Relaxed structures: Sr3Ga3Si2SbO14

In Sr3Ga3Si2SbO14, one Ga atom in 6 was replaced by Cd, In or Pb. All runs used one cell of 46 atoms, in which the atoms and the lattice relaxed.

Sr3Ga3Si2SbO14 (P321), relaxed in HSE06:
{"group": "P321", "cell": {"a": 8.305, "c": 5.087}, "sites": [["Ga", "3f", 0, 0.2518, 0.5], ["O", "2d", "1/3", "2/3", 0.2194], ["O", "6g", 0.0944, 0.8734, 0.2287], ["O", "6g", 0.1671, 0.4742, 0.6645], ["Sb", "1a", 0, 0, 0], ["Si", "2d", "1/3", "2/3", 0.5329], ["Sr", "3e", 0, 0.5698, 0]]}

Sr3Ga3Si2SbO14 (P321), relaxed in r2SCAN:
{"group": "P321", "cell": {"a": 8.285, "c": 5.09}, "sites": [["Ga", "3f", 0, 0.2507, 0.5], ["O", "2d", "1/3", "2/3", 0.2188], ["O", "6g", 0.0939, 0.8716, 0.229], ["O", "6g", 0.1681, 0.4729, 0.6652], ["Sb", "1a", 0, 0, 0], ["Si", "2d", "1/3", "2/3", 0.5326], ["Sr", "3e", 0, 0.5676, 0]]}

Sr3Ga3Si2SbO14 (P321), relaxed in r2SCAN+rVV10:
{"group": "P321", "cell": {"a": 8.247, "c": 5.079}, "sites": [["Ga", "3f", 0, 0.7503, 0.5], ["O", "2d", "1/3", "2/3", 0.7811], ["O", "6g", 0.0927, 0.2227, 0.7706], ["O", "6g", 0.1684, 0.6965, 0.3331], ["Sb", "1a", 0, 0, 0], ["Si", "2d", "1/3", "2/3", 0.4666], ["Sr", "3e", 0, 0.4336, 0]]}

Cd substituting for Ga in Sr3Ga3Si2SbO14 (P321), 1 in 6, spin-polarized, relaxed in HSE06:
{"group": "C2", "cell": {"a": 14.53, "b": 8.269, "c": 10.309, "beta": 90.71}, "sites": [["Cd", "2a", 0, 0.2195, 0], ["Ga", "2b", 0, 0.2472, 0.5], ["Ga", "4c", 0.1265, 0.8781, 0.9974], ["Ga", "4c", 0.1288, 0.8692, 0.4946], ["O", "4c", 0.0495, 0.8275, 0.8614], ["O", "4c", 0.052, 0.8182, 0.358], ["O", "4c", 0.0653, 0.1496, 0.3694], ["O", "4c", 0.0691, 0.1702, 0.833], ["O", "4c", 0.083, 0.3889, 0.5805], ["O", "4c", 0.0915, 0.3989, 0.089], ["O", "4c", 0.0974, 0.0292, 0.1236], ["O", "4c", 0.1091, 0.0093, 0.6276], ["O", "4c", 0.1557, 0.6774, 0.5812], ["O", "4c", 0.157, 0.6899, 0.0822], ["O", "4c", 0.1679, 0.4948, 0.3626], ["O", "4c", 0.1719, 0.5071, 0.8643], ["O", "4c", 0.2323, 0.9442, 0.914], ["O", "4c", 0.2383, 0.9257, 0.4155], ["Sb", "4c", 0.0024, 0.9959, 0.7429], ["Si", "4c", 0.1664, 0.4965, 0.5175], ["Si", "4c", 0.17, 0.5072, 0.0193], ["Sr", "4c", 0.0039, 0.5591, 0.7557], ["Sr", "4c", 0.2121, 0.2209, 0.2469], ["Sr", "4c", 0.2196, 0.2087, 0.7435]]}

Cd substituting for Ga in Sr3Ga3Si2SbO14 (P321), 1 in 6, spin-polarized, relaxed in PBEsol:
{"group": "C2", "cell": {"a": 14.457, "b": 8.229, "c": 10.313, "beta": 90.76}, "sites": [["Cd", "2a", 0, 0.2201, 0], ["Ga", "2b", 0, 0.2449, 0.5], ["Ga", "4c", 0.1253, 0.8781, 0.998], ["Ga", "4c", 0.1277, 0.8712, 0.4945], ["O", "4c", 0.0472, 0.8233, 0.8632], ["O", "4c", 0.0503, 0.8139, 0.359], ["O", "4c", 0.0684, 0.1483, 0.3709], ["O", "4c", 0.0696, 0.1722, 0.8334], ["O", "4c", 0.0827, 0.3879, 0.5826], ["O", "4c", 0.0918, 0.3977, 0.092], ["O", "4c", 0.1005, 0.0314, 0.1251], ["O", "4c", 0.1103, 0.0139, 0.6275], ["O", "4c", 0.155, 0.6791, 0.5835], ["O", "4c", 0.1573, 0.6902, 0.0845], ["O", "4c", 0.1676, 0.4956, 0.3618], ["O", "4c", 0.1719, 0.5057, 0.8639], ["O", "4c", 0.231, 0.9433, 0.9114], ["O", "4c", 0.2376, 0.9269, 0.4136], ["Sb", "4c", 0.0021, 0.9961, 0.7434], ["Si", "4c", 0.1662, 0.4972, 0.5176], ["Si", "4c", 0.1707, 0.5064, 0.0199], ["Sr", "4c", 0.0037, 0.5569, 0.7551], ["Sr", "4c", 0.2136, 0.2215, 0.2476], ["Sr", "4c", 0.2197, 0.2105, 0.7434]]}

Cd substituting for Ga in Sr3Ga3Si2SbO14 (P321), 1 in 6, spin-polarized, relaxed in r2SCAN:
{"group": "C2", "cell": {"a": 14.494, "b": 8.247, "c": 10.321, "beta": 90.74}, "sites": [["Cd", "2a", 0, 0.2194, 0], ["Ga", "2b", 0, 0.2462, 0.5], ["Ga", "4c", 0.1258, 0.878, 0.9979], ["Ga", "4c", 0.1282, 0.8705, 0.4945], ["O", "4c", 0.0486, 0.8262, 0.8624], ["O", "4c", 0.0517, 0.8165, 0.3582], ["O", "4c", 0.0667, 0.1487, 0.3708], ["O", "4c", 0.0685, 0.173, 0.8318], ["O", "4c", 0.0834, 0.3874, 0.581], ["O", "4c", 0.0928, 0.397, 0.0898], ["O", "4c", 0.0991, 0.0293, 0.1248], ["O", "4c", 0.1098, 0.0103, 0.6281], ["O", "4c", 0.1543, 0.678, 0.5816], ["O", "4c", 0.1564, 0.6894, 0.0824], ["O", "4c", 0.1671, 0.4955, 0.3622], ["O", "4c", 0.1724, 0.5054, 0.8642], ["O", "4c", 0.231, 0.9455, 0.9133], ["O", "4c", 0.2379, 0.928, 0.4158], ["Sb", "4c", 0.0022, 0.9961, 0.743], ["Si", "4c", 0.166, 0.497, 0.5171], ["Si", "4c", 0.1708, 0.5065, 0.0194], ["Sr", "4c", 0.0035, 0.5568, 0.7555], ["Sr", "4c", 0.2134, 0.2212, 0.2476], ["Sr", "4c", 0.2198, 0.211, 0.7435]]}

Cd substituting for Ga in Sr3Ga3Si2SbO14 (P321), 1 in 6, spin-polarized, relaxed in r2SCAN+rVV10:
{"group": "C2", "cell": {"a": 14.425, "b": 8.205, "c": 10.298, "beta": 90.73}, "sites": [["Cd", "2a", 0, 0.2184, 0], ["Ga", "2b", 0, 0.2453, 0.5], ["Ga", "4c", 0.1253, 0.8777, 0.9984], ["Ga", "4c", 0.1276, 0.8716, 0.4944], ["O", "4c", 0.0478, 0.8255, 0.863], ["O", "4c", 0.051, 0.8152, 0.3584], ["O", "4c", 0.0678, 0.1474, 0.3716], ["O", "4c", 0.068, 0.1756, 0.8309], ["O", "4c", 0.0834, 0.3864, 0.5818], ["O", "4c", 0.0933, 0.3949, 0.0903], ["O", "4c", 0.0996, 0.0303, 0.125], ["O", "4c", 0.1102, 0.0117, 0.6285], ["O", "4c", 0.1535, 0.6788, 0.5824], ["O", "4c", 0.1557, 0.6889, 0.0835], ["O", "4c", 0.1668, 0.4957, 0.3621], ["O", "4c", 0.1729, 0.5052, 0.8642], ["O", "4c", 0.2302, 0.946, 0.9124], ["O", "4c", 0.2375, 0.9293, 0.4152], ["Sb", "4c", 0.002, 0.9963, 0.743], ["Si", "4c", 0.1658, 0.4974, 0.5173], ["Si", "4c", 0.1711, 0.5059, 0.0197], ["Sr", "4c", 0.0033, 0.5553, 0.7557], ["Sr", "4c", 0.2143, 0.2211, 0.2479], ["Sr", "4c", 0.2202, 0.2119, 0.7434]]}

In substituting for Ga in Sr3Ga3Si2SbO14 (P321), 1 in 6, relaxed in HSE06:
{"group": "C2", "cell": {"a": 14.488, "b": 8.304, "c": 10.279, "beta": 90.61}, "sites": [["Ga", "2b", 0, 0.2465, 0.5], ["Ga", "4c", 0.1271, 0.8789, 0.9974], ["Ga", "4c", 0.1283, 0.8693, 0.4947], ["In", "2a", 0, 0.2326, 0], ["O", "4c", 0.0498, 0.8254, 0.8617], ["O", "4c", 0.0516, 0.8211, 0.3576], ["O", "4c", 0.0637, 0.1527, 0.3657], ["O", "4c", 0.0716, 0.1593, 0.8439], ["O", "4c", 0.0831, 0.3881, 0.5807], ["O", "4c", 0.0873, 0.402, 0.0866], ["O", "4c", 0.0987, 0.0303, 0.1229], ["O", "4c", 0.1091, 0.0095, 0.6269], ["O", "4c", 0.1545, 0.6766, 0.5803], ["O", "4c", 0.1572, 0.6896, 0.0823], ["O", "4c", 0.1675, 0.4944, 0.3618], ["O", "4c", 0.1698, 0.5066, 0.8634], ["O", "4c", 0.2353, 0.9386, 0.9146], ["O", "4c", 0.2383, 0.9265, 0.4154], ["Sb", "4c", 0.0032, 0.9969, 0.7457], ["Si", "4c", 0.1662, 0.496, 0.517], ["Si", "4c", 0.1687, 0.5081, 0.0188], ["Sr", "4c", 0.0034, 0.5655, 0.7515], ["Sr", "4c", 0.2132, 0.2175, 0.2484], ["Sr", "4c", 0.218, 0.2077, 0.7436]]}

In substituting for Ga in Sr3Ga3Si2SbO14 (P321), 1 in 6, relaxed in PBEsol:
{"group": "C2", "cell": {"a": 14.426, "b": 8.257, "c": 10.287, "beta": 90.73}, "sites": [["Ga", "2b", 0, 0.2433, 0.5], ["Ga", "4c", 0.1266, 0.8795, 0.9971], ["Ga", "4c", 0.1275, 0.8707, 0.4946], ["In", "2a", 0, 0.2304, 0], ["O", "4c", 0.0486, 0.8212, 0.8623], ["O", "4c", 0.0504, 0.8165, 0.3583], ["O", "4c", 0.0665, 0.1526, 0.366], ["O", "4c", 0.0736, 0.1605, 0.8437], ["O", "4c", 0.083, 0.3866, 0.5826], ["O", "4c", 0.0871, 0.4009, 0.089], ["O", "4c", 0.0996, 0.0341, 0.122], ["O", "4c", 0.1097, 0.0149, 0.6255], ["O", "4c", 0.154, 0.6781, 0.5829], ["O", "4c", 0.1571, 0.6906, 0.0844], ["O", "4c", 0.1674, 0.495, 0.3612], ["O", "4c", 0.1702, 0.5058, 0.8629], ["O", "4c", 0.2345, 0.9383, 0.9117], ["O", "4c", 0.2374, 0.9278, 0.4131], ["Sb", "4c", 0.0032, 0.9966, 0.7457], ["Si", "4c", 0.1661, 0.4964, 0.5174], ["Si", "4c", 0.1688, 0.5078, 0.0193], ["Sr", "4c", 0.0035, 0.5621, 0.7512], ["Sr", "4c", 0.2142, 0.2181, 0.2482], ["Sr", "4c", 0.2192, 0.2091, 0.743]]}

In substituting for Ga in Sr3Ga3Si2SbO14 (P321), 1 in 6, relaxed in r2SCAN:
{"group": "C2", "cell": {"a": 14.461, "b": 8.277, "c": 10.293, "beta": 90.7}, "sites": [["Ga", "2b", 0, 0.2448, 0.5], ["Ga", "4c", 0.1268, 0.879, 0.9972], ["Ga", "4c", 0.1279, 0.8702, 0.4944], ["In", "2a", 0, 0.23, 0], ["O", "4c", 0.0498, 0.8238, 0.8616], ["O", "4c", 0.0517, 0.8193, 0.3573], ["O", "4c", 0.0648, 0.1528, 0.3661], ["O", "4c", 0.0721, 0.1615, 0.8425], ["O", "4c", 0.0836, 0.3863, 0.581], ["O", "4c", 0.0881, 0.3999, 0.0867], ["O", "4c", 0.0986, 0.0318, 0.1219], ["O", "4c", 0.1094, 0.0112, 0.6263], ["O", "4c", 0.1532, 0.6771, 0.5808], ["O", "4c", 0.1563, 0.6895, 0.0825], ["O", "4c", 0.167, 0.4949, 0.3615], ["O", "4c", 0.1706, 0.5056, 0.8632], ["O", "4c", 0.2344, 0.94, 0.9137], ["O", "4c", 0.2377, 0.929, 0.4153], ["Sb", "4c", 0.0033, 0.9969, 0.7456], ["Si", "4c", 0.166, 0.4964, 0.5168], ["Si", "4c", 0.169, 0.5076, 0.0187], ["Sr", "4c", 0.0031, 0.5624, 0.7515], ["Sr", "4c", 0.2142, 0.2179, 0.2484], ["Sr", "4c", 0.219, 0.2096, 0.7432]]}

In substituting for Ga in Sr3Ga3Si2SbO14 (P321), 1 in 6, relaxed in r2SCAN+rVV10:
{"group": "C2", "cell": {"a": 14.395, "b": 8.239, "c": 10.269, "beta": 90.73}, "sites": [["Ga", "2b", 0, 0.2435, 0.5], ["Ga", "4c", 0.1265, 0.8791, 0.9974], ["Ga", "4c", 0.1275, 0.8708, 0.4944], ["In", "2a", 0, 0.2294, 0], ["O", "4c", 0.0491, 0.8229, 0.862], ["O", "4c", 0.0511, 0.8181, 0.3575], ["O", "4c", 0.0657, 0.1524, 0.3662], ["O", "4c", 0.0726, 0.1621, 0.8424], ["O", "4c", 0.0837, 0.3852, 0.5817], ["O", "4c", 0.0883, 0.3989, 0.0877], ["O", "4c", 0.0989, 0.0328, 0.1219], ["O", "4c", 0.1094, 0.0129, 0.626], ["O", "4c", 0.1525, 0.6777, 0.5818], ["O", "4c", 0.1559, 0.6896, 0.0834], ["O", "4c", 0.1669, 0.4951, 0.3615], ["O", "4c", 0.1708, 0.5053, 0.8633], ["O", "4c", 0.2339, 0.9403, 0.9127], ["O", "4c", 0.2372, 0.9302, 0.4146], ["Sb", "4c", 0.0033, 0.9969, 0.7456], ["Si", "4c", 0.1659, 0.4966, 0.5172], ["Si", "4c", 0.1691, 0.5074, 0.0192], ["Sr", "4c", 0.0032, 0.561, 0.7515], ["Sr", "4c", 0.2147, 0.2182, 0.2484], ["Sr", "4c", 0.2195, 0.2103, 0.7429]]}

Pb substituting for Ga in Sr3Ga3Si2SbO14 (P321), 1 in 6, spin-polarized, relaxed in HSE06:
{"group": "C2", "cell": {"a": 14.493, "b": 8.408, "c": 10.347, "beta": 90.61}, "sites": [["Ga", "2a", 0, 0.2455, 0], ["Ga", "4c", 0.1265, 0.8816, 0.4993], ["Ga", "4c", 0.1286, 0.8634, 0.9954], ["O", "4c", 0.0481, 0.829, 0.3644], ["O", "4c", 0.0514, 0.8178, 0.859], ["O", "4c", 0.0639, 0.1481, 0.869], ["O", "4c", 0.0726, 0.1578, 0.3336], ["O", "4c", 0.0829, 0.3864, 0.08], ["O", "4c", 0.0907, 0.4159, 0.5962], ["O", "4c", 0.1026, 0.0251, 0.6313], ["O", "4c", 0.1096, 0.0001, 0.1277], ["O", "4c", 0.1552, 0.6713, 0.0801], ["O", "4c", 0.1625, 0.6965, 0.5812], ["O", "4c", 0.1668, 0.511, 0.3666], ["O", "4c", 0.1677, 0.4923, 0.863], ["O", "4c", 0.2332, 0.9445, 0.4149], ["O", "4c", 0.2385, 0.9206, 0.917], ["Pb", "2b", 0, 0.2422, 0.5], ["Sb", "4c", 0.0019, 0.9936, 0.2431], ["Si", "4c", 0.1665, 0.4923, 0.0171], ["Si", "4c", 0.1711, 0.5162, 0.5208], ["Sr", "4c", 0.0075, 0.5694, 0.2489], ["Sr", "4c", 0.2126, 0.2211, 0.7483], ["Sr", "4c", 0.2197, 0.2022, 0.2388]]}

Pb substituting for Ga in Sr3Ga3Si2SbO14 (P321), 1 in 6, spin-polarized, relaxed in PBEsol:
{"group": "C2", "cell": {"a": 14.433, "b": 8.359, "c": 10.356, "beta": 90.73}, "sites": [["Ga", "2b", 0, 0.2426, 0.5], ["Ga", "4c", 0.1255, 0.882, 0.9989], ["Ga", "4c", 0.1277, 0.8648, 0.4955], ["O", "4c", 0.0462, 0.8244, 0.8652], ["O", "4c", 0.0504, 0.8134, 0.3596], ["O", "4c", 0.0668, 0.1482, 0.3694], ["O", "4c", 0.0747, 0.1581, 0.8337], ["O", "4c", 0.0828, 0.3849, 0.582], ["O", "4c", 0.0914, 0.4144, 0.0997], ["O", "4c", 0.1037, 0.0291, 0.1302], ["O", "4c", 0.1104, 0.0054, 0.6266], ["O", "4c", 0.1546, 0.6729, 0.5829], ["O", "4c", 0.1627, 0.6975, 0.0829], ["O", "4c", 0.1669, 0.5092, 0.8663], ["O", "4c", 0.1675, 0.4933, 0.3625], ["O", "4c", 0.232, 0.9439, 0.9119], ["O", "4c", 0.2376, 0.9221, 0.4148], ["Pb", "2a", 0, 0.241, 0], ["Sb", "4c", 0.0018, 0.9934, 0.7432], ["Si", "4c", 0.1664, 0.4929, 0.5175], ["Si", "4c", 0.1715, 0.5154, 0.0215], ["Sr", "4c", 0.0076, 0.5662, 0.7485], ["Sr", "4c", 0.2136, 0.2224, 0.2481], ["Sr", "4c", 0.2207, 0.2041, 0.7383]]}

Pb substituting for Ga in Sr3Ga3Si2SbO14 (P321), 1 in 6, spin-polarized, relaxed in r2SCAN:
{"group": "C2", "cell": {"a": 14.457, "b": 8.381, "c": 10.365, "beta": 90.67}, "sites": [["Ga", "2b", 0, 0.2443, 0.5], ["Ga", "4c", 0.1255, 0.8814, 0.9994], ["Ga", "4c", 0.1281, 0.8647, 0.4957], ["O", "4c", 0.0472, 0.8274, 0.8649], ["O", "4c", 0.0515, 0.816, 0.3593], ["O", "4c", 0.0653, 0.1477, 0.3701], ["O", "4c", 0.0725, 0.1601, 0.8318], ["O", "4c", 0.0833, 0.3848, 0.5804], ["O", "4c", 0.0925, 0.4131, 0.0975], ["O", "4c", 0.1036, 0.0255, 0.1317], ["O", "4c", 0.1103, 0.0016, 0.628], ["O", "4c", 0.1538, 0.6721, 0.5808], ["O", "4c", 0.1618, 0.6959, 0.0807], ["O", "4c", 0.1666, 0.4936, 0.3627], ["O", "4c", 0.1675, 0.5079, 0.8665], ["O", "4c", 0.2315, 0.9461, 0.9141], ["O", "4c", 0.238, 0.9235, 0.4174], ["Pb", "2a", 0, 0.2413, 0], ["Sb", "4c", 0.0016, 0.9935, 0.7428], ["Si", "4c", 0.1661, 0.4932, 0.5168], ["Si", "4c", 0.1719, 0.5149, 0.0208], ["Sr", "4c", 0.0065, 0.5665, 0.7486], ["Sr", "4c", 0.2139, 0.222, 0.2484], ["Sr", "4c", 0.2204, 0.2059, 0.739]]}

Pb substituting for Ga in Sr3Ga3Si2SbO14 (P321), 1 in 6, spin-polarized, relaxed in r2SCAN+rVV10:
{"group": "C2", "cell": {"a": 14.384, "b": 8.337, "c": 10.347, "beta": 90.67}, "sites": [["Ga", "2b", 0, 0.2432, 0.5], ["Ga", "4c", 0.1248, 0.8811, 0.9999], ["Ga", "4c", 0.1276, 0.8658, 0.4957], ["O", "4c", 0.0462, 0.8266, 0.8654], ["O", "4c", 0.0509, 0.8148, 0.3596], ["O", "4c", 0.0665, 0.1469, 0.3708], ["O", "4c", 0.0723, 0.162, 0.8308], ["O", "4c", 0.0833, 0.3839, 0.5813], ["O", "4c", 0.0931, 0.4108, 0.0982], ["O", "4c", 0.1044, 0.0262, 0.1321], ["O", "4c", 0.1105, 0.0035, 0.6281], ["O", "4c", 0.153, 0.673, 0.5817], ["O", "4c", 0.1612, 0.6954, 0.0816], ["O", "4c", 0.1661, 0.4941, 0.3626], ["O", "4c", 0.1679, 0.5067, 0.8665], ["O", "4c", 0.2305, 0.9462, 0.9131], ["O", "4c", 0.2376, 0.9251, 0.4168], ["Pb", "2a", 0, 0.2402, 0], ["Sb", "4c", 0.0014, 0.9937, 0.7428], ["Si", "4c", 0.1658, 0.4937, 0.5171], ["Si", "4c", 0.1723, 0.514, 0.0212], ["Sr", "4c", 0.0058, 0.5648, 0.7486], ["Sr", "4c", 0.2149, 0.222, 0.2487], ["Sr", "4c", 0.2208, 0.2076, 0.739]]}
